Relaxed point defects in CdInSbTe (R3m)

Each is one defect in a periodic cell, named by the atoms that it adds and removes. Nearby atoms may have rearranged, and its site needn't be the most stable one. Unless it was free, the lattice is the bulk crystal's, which may come from another functional.

One interstitial Sb atom (Cd12In12Sb13Te12, charge -2, atomic moments summing to 0.5 μB), relaxed in r2SCAN+rVV10:
49
Lattice="-9.2091 2.6584 -7.5553 -2.3023 -9.3046 -7.5553 -11.5114 1.3292 7.5553" pbc="T T T"
Cd -11.53 -6.638 -15.038
Sb -11.391 -6.602 -12.263
In -11.523 -3.963 -11.316
Te -7.422 -4.27 -8.772
Te -4.567 -7.909 -8.545
Te -11.634 -3.988 -8.477
Te -9.162 0.015 -8.523
Te -16.163 -3.871 -8.408
Cd -13.933 -5.348 -7.551
Cd -4.893 -5.293 -7.61
Cd -18.467 -5.236 -7.538
Cd -11.485 -1.313 -7.55
Cd -9.513 -5.537 -7.438
Cd -15.967 -1.223 -7.408
Sb -18.388 -5.41 -4.777
Sb -13.754 -5.252 -4.787
Sb -20.788 -1.27 -4.764
Sb -11.4 -1.301 -4.787
Sb -13.698 2.706 -4.834
Sb -4.657 -5.454 -4.681
Sb -9.185 -5.348 -4.673
Sb -6.988 -1.365 -4.734
Sb -16.145 -1.334 -4.648
In -18.532 -2.731 -3.971
In -4.52 -2.66 -4.015
In -13.721 -2.58 -3.954
In -15.997 1.403 -4.011
In -11.414 1.363 -3.932
In -16.001 -6.571 -3.819
In -11.505 -6.639 -3.837
In -6.861 1.255 -3.799
In -6.912 -6.694 -3.678
In -9.196 -2.691 -3.719
Te -16.04 1.629 -1.257
Te -13.622 -2.695 -1.186
Te -4.525 -2.633 -1.054
Te -11.491 1.356 -1.085
Te -11.574 -6.643 -0.993
Te -6.965 1.171 -0.954
Te -9.154 -2.75 -0.88
Cd -18.472 -0.169 -0.178
Cd -11.517 -4.004 0.024
Cd -9.325 -0.086 -0.006
Cd -4.547 0.002 -0.042
Cd -13.792 0.084 -0.034
Sb -16.153 -1.332 0.638
Sb -9.144 0.027 2.757
Sb -13.622 0.101 2.865
In -11.388 -1.283 3.752

In in place of one Te atom (Cd12In13Sb12Te11, charge +3), relaxed in r2SCAN+rVV10:
48
Lattice="-9.2091 2.6584 -7.5553 -2.3023 -9.3046 -7.5553 -11.5114 1.3292 7.5553" pbc="T T T"
Sb -11.456 -6.597 -12.195
In -11.562 -3.92 -11.389
Te -4.592 -7.913 -8.588
Te -11.506 -3.952 -8.552
Te -6.913 -3.992 -8.568
Te -16.104 -3.932 -8.593
Te -9.183 -0.003 -8.605
Cd -9.222 -5.289 -7.563
Cd -13.814 -5.262 -7.548
Cd -4.635 -5.29 -7.514
Cd -6.919 -1.392 -7.491
Cd -16.072 -1.299 -7.532
Cd -11.593 -1.34 -7.53
Cd -18.007 -5.508 -7.337
Cd -9.625 2.472 -7.308
Sb -9.139 -5.277 -4.757
Sb -4.626 -5.28 -4.753
Sb -16.099 -1.33 -4.768
Sb -11.468 -1.239 -4.767
Sb -13.753 2.669 -4.795
Sb -18.474 -5.293 -4.661
Sb -13.882 -5.227 -4.739
Sb -20.721 -1.354 -4.694
Sb -6.908 -1.348 -4.733
In -11.517 -6.577 -4.356
In -6.876 -6.673 -3.877
In -16.132 -6.629 -3.863
In -13.746 -2.558 -3.888
In -9.232 -2.622 -3.869
In -16.025 1.328 -3.94
In -18.376 -2.618 -3.839
In -4.605 -2.648 -3.839
In -6.91 1.269 -3.807
In -11.475 1.387 -3.807
Te -13.884 -2.618 -1.054
Te -16.159 1.313 -1.062
Te -9.177 -2.685 -1.025
Te -4.594 -2.613 -1.013
Te -11.508 1.378 -0.965
Te -6.896 1.357 -0.974
Cd -9.203 -0.006 -0.114
Cd -13.775 0.002 0.015
Cd -4.592 0.032 -0.02
Cd -11.555 -3.46 0.188
Sb -13.86 0.042 2.786
Sb -9.198 -0.043 2.764
In -11.575 -1.317 3.627
In -9.238 0.924 5.916

In in place of one Te atom (Cd12In13Sb12Te11, charge -3), relaxed in r2SCAN+rVV10:
48
Lattice="-9.2091 2.6584 -7.5553 -2.3023 -9.3046 -7.5553 -11.5114 1.3292 7.5553" pbc="T T T"
Sb -11.585 -6.705 -12.354
In -11.443 -4.029 -11.49
Te -11.489 -4.09 -8.618
Te -15.998 -3.961 -8.631
Te -6.792 -3.933 -8.61
Te -4.699 -8.027 -8.483
Te -9.304 -0.103 -8.504
Cd -13.821 -5.39 -7.556
Cd -9.084 -5.257 -7.601
Cd -18.449 -5.085 -7.647
Cd -16.108 -1.333 -7.555
Cd -11.578 -1.47 -7.53
Sb -13.757 -5.423 -4.787
Sb -9.264 -5.36 -4.833
Sb -18.336 -5.337 -4.806
Sb -4.565 -5.324 -4.775
Sb -20.699 -1.279 -4.831
Sb -16.089 -1.319 -4.759
Sb -6.883 -1.296 -4.78
Sb -11.538 -1.376 -4.738
Sb -13.851 2.644 -4.732
In -6.919 -6.604 -3.929
In -13.835 -2.77 -3.863
In -18.422 -2.664 -3.926
In -9.165 -2.703 -3.939
In -4.582 -2.652 -3.878
In -16.206 1.358 -3.858
In -6.888 1.405 -3.925
In -16.089 -6.638 -3.784
In -11.541 1.295 -3.802
In -11.481 -6.643 -3.494
Te -9.121 -2.594 -1.085
Te -6.964 1.38 -1.057
Te -13.717 -2.739 -1.012
Te -4.587 -2.654 -1.014
Te -11.632 1.24 -0.959
Te -16.13 1.445 -1.009
In -11.592 -6.721 -0.79
Cd -11.326 -4.159 -0.125
Cd -16.037 -4.016 -0.016
Cd -14.015 -0.123 -0.02
Cd -9.257 0.001 -0.004
Cd -4.732 0.004 0.03
Cd -18.399 0.067 -0.023
Sb -13.795 0.003 2.793
Sb -9.261 0.078 2.765
In -11.486 -1.342 3.746
Cd -11.495 1.296 7.466
